Relaxed structures: AgCd2AlTe4

In AgCd2AlTe4, one Te atom in 16 was replaced by P, Sb or Bi. All runs used one cell of 32 atoms, in which the atoms and the lattice relaxed.

AgCd2AlTe4 (I-42m), relaxed in r2SCAN:
{"group": "I-42m", "cell": {"a": 6.471, "c": 12.591}, "sites": [["Ag", "2a", 0, 0, 0], ["Al", "2b", 0, 0, 0.5], ["Cd", "4d", 0, 0.5, 0.25], ["Te", "8i", 0.2383, 0.2383, 0.3825]]}

P substituting for Te in AgCd2AlTe4 (I-42m), 1 in 16, relaxed in r2SCAN:
32
Lattice="-6.4453 -6.4453 0 -6.4187 6.4187 0.0042 -0.0091 -6.4363 -12.4595" pbc="T T T"
Ag -6.453 -6.438 -12.398
Al -9.627 -3.264 -12.389
Al -3.226 -3.219 -12.445
Ag -6.41 -0.035 -12.442
Te -8.192 -8.091 -10.949
Te -11.174 -4.825 -10.938
Te -4.8 -4.699 -10.949
Te -8.065 -1.716 -10.938
Cd -6.483 -9.673 -9.355
Cd -3.218 -6.408 -9.355
Cd -9.845 -6.621 -9.108
Cd -6.269 -3.045 -9.108
Te -7.963 -4.928 -7.778
Te -4.895 -7.996 -7.707
Te -1.537 -4.909 -7.641
P -4.938 -1.507 -7.634
Ag -3.394 -3.051 -6.484
Al -6.453 -6.437 -6.275
Al -6.303 -0.142 -6.342
Ag -9.611 -3.28 -6.24
Te -4.887 -4.87 -4.847
Te -7.929 -1.566 -4.802
Te -1.575 -1.558 -4.847
Te -4.879 1.484 -4.802
Cd -9.621 -0.012 -3.173
Cd -6.433 3.176 -3.173
Cd -6.416 -3.232 -3.109
Cd -3.213 -0.03 -3.109
Te -8.111 -4.78 -1.456
Te -11.187 -1.704 -1.525
Te -8.106 1.66 -1.471
Te -4.749 -1.696 -1.409

P substituting for Te in AgCd2AlTe4 (I-42m), 1 in 16, relaxed in PBEsol:
32
Lattice="-6.3454 -6.3454 0 -6.3156 6.3156 0.0022 -0.0127 -6.3327 -12.4755" pbc="T T T"
Al -3.175 -3.171 -12.458
Ag -6.31 -0.036 -12.46
Ag -6.355 -6.336 -12.421
Al -9.48 -3.211 -12.416
Te -8.045 -7.939 -10.963
Te -11.02 -4.767 -10.957
Te -4.752 -4.646 -10.963
Te -7.924 -1.671 -10.957
Cd -6.388 -9.522 -9.362
Cd -3.169 -6.303 -9.362
Cd -9.7 -6.519 -9.139
Cd -6.172 -2.991 -9.139
Te -7.859 -4.832 -7.796
Te -4.803 -7.888 -7.716
Te -1.543 -4.803 -7.652
P -4.824 -1.522 -7.652
Ag -3.336 -3.01 -6.43
Al -6.197 -0.149 -6.376
Al -6.357 -6.333 -6.272
Ag -9.46 -3.231 -6.256
Te -4.792 -4.776 -4.836
Te -7.825 -1.557 -4.818
Te -1.569 -1.553 -4.836
Te -4.788 1.48 -4.818
Cd -9.472 -0.02 -3.175
Cd -6.326 3.127 -3.175
Cd -6.323 -3.181 -3.118
Cd -3.165 -0.022 -3.118
Te -7.964 -4.727 -1.46
Te -11.028 -1.663 -1.52
Te -7.957 1.611 -1.479
Te -4.699 -1.647 -1.421

Sb substituting for Te in AgCd2AlTe4 (I-42m), 1 in 16, relaxed in r2SCAN:
32
Lattice="-6.4553 -6.4553 0 -6.416 6.416 0.0409 0.0205 -6.4757 -12.7292" pbc="T T T"
Ag 0.008 -6.463 -12.684
Al -9.62 -3.291 -12.679
Te -8.098 -8.17 -11.244
Te -11.149 -4.83 -11.183
Te -4.741 -4.812 -11.244
Te -8.08 -1.762 -11.183
Cd -6.422 -9.7 -9.558
Cd -3.21 -6.489 -9.558
Cd -9.674 -6.585 -9.479
Cd -6.325 -3.236 -9.479
Te -4.904 -8.006 -7.861
Te -1.502 -4.954 -7.888
Te -7.975 -4.936 -7.885
Sb -4.84 -1.615 -7.795
Al -6.452 -6.458 -6.393
Ag -3.174 -3.281 -6.368
Ag -9.621 -3.289 -6.34
Al -6.375 -0.081 -6.288
Te -4.929 -4.909 -4.882
Te -1.547 -1.526 -4.882
Te -8.008 -1.553 -4.822
Te -4.902 1.552 -4.822
Cd -6.461 -3.237 -3.169
Cd -3.218 0.005 -3.169
Cd -9.67 -0.025 -3.127
Cd -6.431 3.215 -3.127
Te -8.128 -4.782 -1.484
Te -4.748 -1.707 -1.509
Te -8.118 1.663 -1.47
Te -11.214 -1.697 -1.446
Ag -6.423 -0.032 -0.014
Al -3.205 3.205 0.019

Sb substituting for Te in AgCd2AlTe4 (I-42m), 1 in 16, relaxed in PBEsol:
32
Lattice="-6.3575 -6.3575 0 -6.3389 6.3389 0.0321 0.0217 -6.3792 -12.6843" pbc="T T T"
Al -3.158 -9.557 -12.682
Al -3.143 -3.214 -12.665
Ag 0.006 -6.363 -12.646
Te -7.962 -8.015 -11.202
Te -11.021 -4.755 -11.151
Te -4.7 -4.753 -11.202
Te -7.96 -1.694 -11.151
Cd -6.332 -9.551 -9.521
Cd -9.551 -6.47 -9.464
Cd -3.164 -6.383 -9.521
Cd -6.245 -3.164 -9.464
Te -1.5 -4.858 -7.853
Te -7.886 -4.829 -7.864
Te -4.81 -7.905 -7.831
Sb -4.74 -1.617 -7.764
Al -6.359 -6.356 -6.371
Ag -9.492 -3.223 -6.325
Ag -3.117 -3.24 -6.327
Al -6.286 -0.072 -6.292
Te -4.834 -4.818 -4.856
Te -1.539 -1.523 -4.856
Te -7.919 -1.535 -4.816
Te -4.822 1.561 -4.816
Cd -6.373 -3.179 -3.169
Cd -3.178 0.016 -3.169
Cd -9.543 -0.014 -3.123
Cd -6.343 3.185 -3.123
Te -7.992 -4.723 -1.483
Te -4.704 -1.654 -1.511
Te -7.993 1.635 -1.473
Te -11.077 -1.638 -1.435
Ag -6.338 -0.019 -0.024

Bi substituting for Te in AgCd2AlTe4 (I-42m), 1 in 16, spin-polarized, relaxed in r2SCAN:
32
Lattice="-6.4769 -6.4769 0 -6.4664 6.4664 0.0542 0.0484 -6.5253 -12.6773" pbc="T T T"
Al -3.192 -9.762 -12.674
Ag 0.033 -6.51 -12.633
Te -8.096 -8.223 -11.211
Te -4.731 -4.858 -11.211
Te -11.185 -4.842 -11.125
Te -8.112 -1.769 -11.125
Cd -6.418 -9.756 -9.523
Cd -9.636 -6.583 -9.471
Cd -3.198 -6.536 -9.523
Cd -6.371 -3.318 -9.471
Te -1.477 -4.999 -7.862
Te -4.916 -8.038 -7.832
Te -8.014 -4.94 -7.818
Bi -4.83 -1.647 -7.737
Al -6.468 -6.486 -6.375
Ag -9.682 -3.271 -6.288
Ag -3.085 -3.392 -6.247
Al -6.429 -0.048 -6.239
Te -4.965 -4.927 -4.856
Te -1.55 -1.512 -4.856
Te -8.063 -1.529 -4.78
Te -4.948 1.586 -4.78
Cd -6.505 -3.229 -3.155
Cd -3.248 0.028 -3.155
Cd -9.735 0.005 -3.098
Cd -6.482 3.258 -3.098
Te -8.166 -4.788 -1.475
Te -4.767 -1.71 -1.512
Te -11.276 -1.678 -1.421
Te -8.176 1.699 -1.45
Al -9.709 -3.245 0.014
Ag -6.456 -0.021 -0.037

Bi substituting for Te in AgCd2AlTe4 (I-42m), 1 in 16, spin-polarized, relaxed in PBEsol (doubtful):
32
Lattice="-6.348 -6.348 0 -6.3636 6.3636 0.0368 0.0432 -6.3913 -12.7269" pbc="T T T"
Ag 0.015 -6.363 -12.692
Te -7.933 -8.012 -11.251
Te -4.684 -4.764 -11.251
Te -11.025 -4.719 -11.195
Te -7.978 -1.671 -11.195
Cd -6.304 -9.539 -9.558
Cd -3.157 -6.392 -9.558
Cd -9.522 -6.432 -9.548
Cd -6.264 -3.174 -9.548
Te -4.798 -7.898 -7.851
Te -1.464 -4.884 -7.898
Te -7.888 -4.808 -7.88
Bi -4.686 -1.662 -7.741
Al -6.35 -6.346 -6.396
Ag -3.004 -3.344 -6.258
Ag -9.499 -3.197 -6.342
Al -6.304 -0.044 -6.287
Te -4.843 -4.82 -4.852
Te -1.529 -1.505 -4.852
Te -7.945 -1.504 -4.817
Te -4.844 1.597 -4.817
Cd -6.388 -3.154 -3.188
Cd -3.194 0.04 -3.188
Cd -9.57 0.01 -3.115
Cd -6.358 3.222 -3.115
Te -7.995 -4.701 -1.492
Te -4.708 -1.64 -1.532
Te -8.014 1.666 -1.474
Te -11.09 -1.606 -1.411
Ag -6.347 -0.001 -0.05
Al -9.523 -3.173 0.015
Al -3.184 -3.164 -0.016
